Relaxed structures: Pbcm PbO(100) on P63/mmc BaNiO3(10-10)

1 cell of PbO(100) on 1 of BaNiO3(10-10), with [001] along [0001]; the film is strained by +2.1% and +0.8% in the plane and −0.3% along its normal. The learned potential PET-MAD placed the film on the substrate, for up to three pairs of terminations. DFT then relaxed up to 6 Å on each side of the interface, with the rest of the substrate held and the rest of the film rigid, and the same atoms of each slab alone.

The strained slab of Pbcm PbO(100) alone (16 O and 16 Pb atoms), relaxed in r2SCAN+rVV10:
32
Lattice="4.7635 0 0 0 5.6156 0 0 0 33.6" pbc="T T F"
Pb 3.695 2.288 6.592
Pb 1.313 5.278 6.594
O 3.784 0.109 7.166
O 1.403 1.843 7.164
O 3.783 2.918 8.715
O 1.401 4.65 8.718
Pb 1.316 2.47 9.291
Pb 3.698 5.099 9.293
Pb 3.72 2.349 12.507
Pb 1.337 5.345 12.508
O 3.718 0.17 13.077
O 1.339 1.907 13.081
O 3.722 2.977 14.649
O 1.336 4.715 14.647
Pb 1.339 2.536 15.221
Pb 3.719 5.158 15.217
Pb 3.72 2.349 18.402
Pb 1.337 5.345 18.403
O 3.718 0.17 18.972
O 1.339 1.907 18.976
O 3.722 2.977 20.544
O 1.336 4.715 20.542
Pb 1.339 2.536 21.116
Pb 3.719 5.158 21.112
Pb 3.731 2.336 24.318
Pb 1.35 5.321 24.321
O 3.723 0.15 24.879
O 1.342 1.89 24.883
O 3.724 2.956 26.458
O 1.346 4.702 26.457
Pb 1.344 2.511 27.018
Pb 3.729 5.143 27.015
